Relaxed point defects in Ga2SeTe (R3m)

Each is one defect in a periodic cell, named by the atoms that it adds and removes. Nearby atoms may have rearranged, and its site needn't be the most stable one. Unless it was free, the lattice is the bulk crystal's, which may come from another functional.

One interstitial Se atom (Ga24Se13Te12, charge +1, atomic moments summing to 0.7 μB), relaxed in r2SCAN+rVV10:
49
Lattice="-7.8666 2.2709 -8.1996 -1.9666 -7.9481 -8.1996 -9.8332 1.1354 8.1996" pbc="T T T"
Ga -9.78 -5.646 -13.996
Se -11.851 -4.529 -13.095
Se -7.855 -4.509 -12.853
Te -11.016 -3.336 -10.265
Te -5.882 -5.555 -9.554
Te -9.694 -5.911 -9.531
Te -7.947 -2.181 -9.483
Ga -9.934 -0.887 -8.278
Ga -11.773 -4.72 -8.229
Ga -15.721 -4.509 -8.196
Ga -7.879 -4.497 -8.231
Ga -9.922 -1.074 -5.853
Ga -15.745 -4.519 -5.773
Ga -11.772 -4.493 -5.799
Ga -7.884 -4.504 -5.818
Ga -3.94 -4.452 -5.832
Ga -5.913 -1.097 -5.789
Ga -13.78 -1.101 -5.726
Se -9.843 -3.327 -4.752
Se -7.928 0.024 -4.775
Se -7.877 -6.762 -4.686
Se -13.743 -3.388 -4.727
Se -5.921 -3.376 -4.731
Se -1.968 -3.356 -4.719
Se -3.967 0.039 -4.673
Se -11.838 0.06 -4.694
Se -15.735 -0.001 -4.599
Se -4.141 -3.317 -1.5
Te -7.83 -4.514 -1.34
Te -11.74 -4.431 -1.323
Te -13.809 -1.093 -1.336
Te -9.852 -1.101 -1.277
Te -6.009 -0.997 -1.268
Te -1.866 -0.868 -1.338
Te -11.837 2.24 -1.336
Te -15.725 2.331 -1.325
Ga -3.948 0.119 -0.076
Ga -11.714 -6.661 0.008
Ga -9.777 -3.366 0.027
Ga -13.744 -3.347 -0.035
Ga -11.859 0.007 0.014
Ga -15.757 0.061 -0.001
Ga -6.008 -3.307 0.057
Ga -7.963 -0.08 0.193
Ga -4.034 0.004 2.342
Ga -11.827 0.064 2.432
Ga -9.815 -3.379 2.453
Ga -7.907 0.019 2.585
Se -9.873 1.221 3.545

One interstitial Se atom (Ga24Se13Te12, charge -5, atomic moments summing to 0.6 μB), loosely relaxed in r2SCAN+rVV10:
49
Lattice="-7.8666 2.2709 -8.1996 -1.9666 -7.9481 -8.1996 -9.8332 1.1354 8.1996" pbc="T T T"
Ga -9.824 -5.647 -14.124
Se -11.759 -4.681 -12.862
Te -5.999 -5.609 -9.883
Te -13.798 -5.257 -9.878
Te -9.81 -5.577 -9.488
Te -7.736 -2.2 -9.366
Te -11.826 -2.142 -9.431
Ga -15.724 -4.455 -8.305
Ga -11.885 -4.501 -8.291
Ga -7.698 -4.539 -8.238
Ga -9.777 -1.021 -8.244
Ga -3.95 -5.88 -8.024
Ga -15.644 -4.744 -5.906
Ga -11.774 -4.52 -5.879
Ga -9.718 -1.03 -5.859
Ga -7.7 -4.537 -5.808
Ga -5.716 -1.228 -5.836
Ga -13.758 -1.076 -5.768
Ga -3.792 -4.471 -4.978
Se -17.618 -3.473 -4.898
Se -9.746 -3.34 -4.918
Se -15.823 0.078 -4.85
Se -7.816 -6.828 -4.793
Se -13.748 -3.413 -4.824
Se -11.723 0.024 -4.776
Se -7.743 0.045 -4.842
Se -3.83 -0.076 -4.689
Se -5.976 -3.367 -4.439
Se -1.748 -3.842 -3.906
Te -13.788 -0.976 -2.053
Te -11.691 -4.509 -1.685
Te -1.972 -1.082 -1.432
Te -6.025 -1.101 -1.327
Te -10.124 -0.92 -1.274
Te -15.717 2.24 -1.29
Te -8.182 -4.28 -0.915
Ga -11.8 -6.648 -0.15
Ga -3.954 0.154 -0.169
Ga -12.355 0.414 -0.192
Ga -15.285 -0.119 -0.087
Ga -8.033 0.036 -0.053
Ga -6 -3.332 0.039
Ga -10.806 -2.974 0.261
Se -13.368 -2.433 1.005
Ga -11.572 -0.315 2.246
Ga -3.862 0.026 2.279
Ga -7.916 0.115 2.351
Ga -10.031 -3.361 2.528
Se -9.677 1.342 3.533

Te in place of one Ga atom (Ga23Se12Te13, charge -2, atomic moments summing to 0.6 μB), relaxed in r2SCAN+rVV10:
48
Lattice="-7.8666 2.2709 -8.1996 -1.9666 -7.9481 -8.1996 -9.8332 1.1354 8.1996" pbc="T T T"
Te -10.372 -5.658 -14.389
Se -12.458 -4.151 -12.344
Te -9.828 -5.66 -9.692
Te -5.862 -5.696 -9.518
Te -11.775 -2.262 -9.482
Te -7.874 -2.233 -9.548
Ga -11.762 -4.589 -8.275
Ga -7.884 -4.54 -8.281
Ga -15.791 -4.531 -8.191
Ga -9.81 -1.056 -8.205
Ga -3.882 -4.683 -8.113
Ga -11.724 -4.57 -5.87
Ga -7.847 -4.556 -5.862
Ga -15.757 -4.45 -5.766
Ga -13.701 -1.088 -5.826
Ga -9.755 -1.113 -5.773
Ga -5.959 -1.068 -5.803
Ga -3.941 -4.693 -5.678
Se -7.906 -6.809 -4.876
Se -5.895 -3.327 -4.855
Se -13.645 -3.407 -4.843
Se -9.803 -3.448 -4.789
Se -3.931 0.024 -4.78
Se -15.673 0.106 -4.833
Se -1.919 -3.481 -4.734
Se -11.736 0.002 -4.722
Se -7.844 -0.263 -4.52
Se -17.261 -3.191 -4.426
Te -2.113 -1.212 -1.589
Te -11.789 -4.501 -1.466
Te -15.631 2.226 -1.513
Te -7.84 -4.555 -1.373
Te -9.858 -1.181 -1.33
Te -5.905 -1.128 -1.322
Te -13.803 -1.217 -1.198
Te -11.842 2.207 -1.247
Ga -7.901 0.053 -0.096
Ga -9.828 -3.479 -0.002
Ga -5.904 -3.397 -0.031
Ga -11.807 -0.072 0.035
Ga -3.891 -0.02 -0.004
Ga -15.769 0.061 -0.012
Ga -7.867 0.084 2.31
Ga -9.74 -3.509 2.436
Ga -11.803 -0.065 2.432
Ga -3.58 0.022 2.416
Se -9.846 1.13 3.449
Ga -9.882 1.037 7.738

Se in place of one Te atom (Ga24Se13Te11, charge -2), loosely relaxed in r2SCAN+rVV10:
48
Lattice="-7.8666 2.2709 -8.1996 -1.9666 -7.9481 -8.1996 -9.8332 1.1354 8.1996" pbc="T T T"
Ga -9.838 -5.736 -14.049
Se -7.885 -4.682 -12.955
Se -11.782 -4.558 -12.982
Se -9.877 -5.31 -9.851
Te -5.928 -5.64 -9.584
Te -7.905 -2.205 -9.564
Te -11.9 -2.139 -9.473
Ga -8.055 -4.579 -8.397
Ga -11.653 -4.532 -8.369
Ga -15.71 -4.506 -8.263
Ga -9.856 -1.071 -8.247
Ga -7.952 -4.663 -5.954
Ga -11.713 -4.708 -5.938
Ga -5.912 -1.138 -5.875
Ga -15.72 -4.595 -5.848
Ga -3.927 -4.539 -5.833
Ga -9.863 -1.158 -5.842
Ga -13.862 -1.192 -5.722
Se -13.676 -3.536 -4.868
Se -5.957 -3.416 -4.878
Se -9.835 -3.452 -4.813
Se -11.817 -0.012 -4.763
Se -7.889 -0.038 -4.761
Se -3.968 -0.033 -4.751
Se -7.797 -6.771 -4.716
Se -1.958 -3.429 -4.74
Se -15.697 -0.599 -4.246
Te -1.968 -1.066 -1.365
Te -15.715 2.315 -1.407
Te -11.763 2.294 -1.359
Te -7.873 -4.472 -1.32
Te -13.713 -1.097 -1.311
Te -5.997 -0.974 -1.306
Te -11.725 -4.434 -1.25
Te -9.726 -0.993 -1.216
Ga -11.781 -6.774 -0.06
Ga -15.741 0.044 -0.089
Ga -3.964 0.036 -0.051
Ga -13.799 -3.38 -0.038
Ga -11.759 0.043 0.017
Ga -9.735 -3.259 0.103
Ga -6.006 -3.217 0.062
Ga -7.823 0.644 0.081
Ga -7.86 -0.364 2.411
Ga -11.76 0.017 2.43
Ga -3.961 0.022 2.369
Ga -9.712 -3.471 2.529
Se -9.852 1.137 3.519
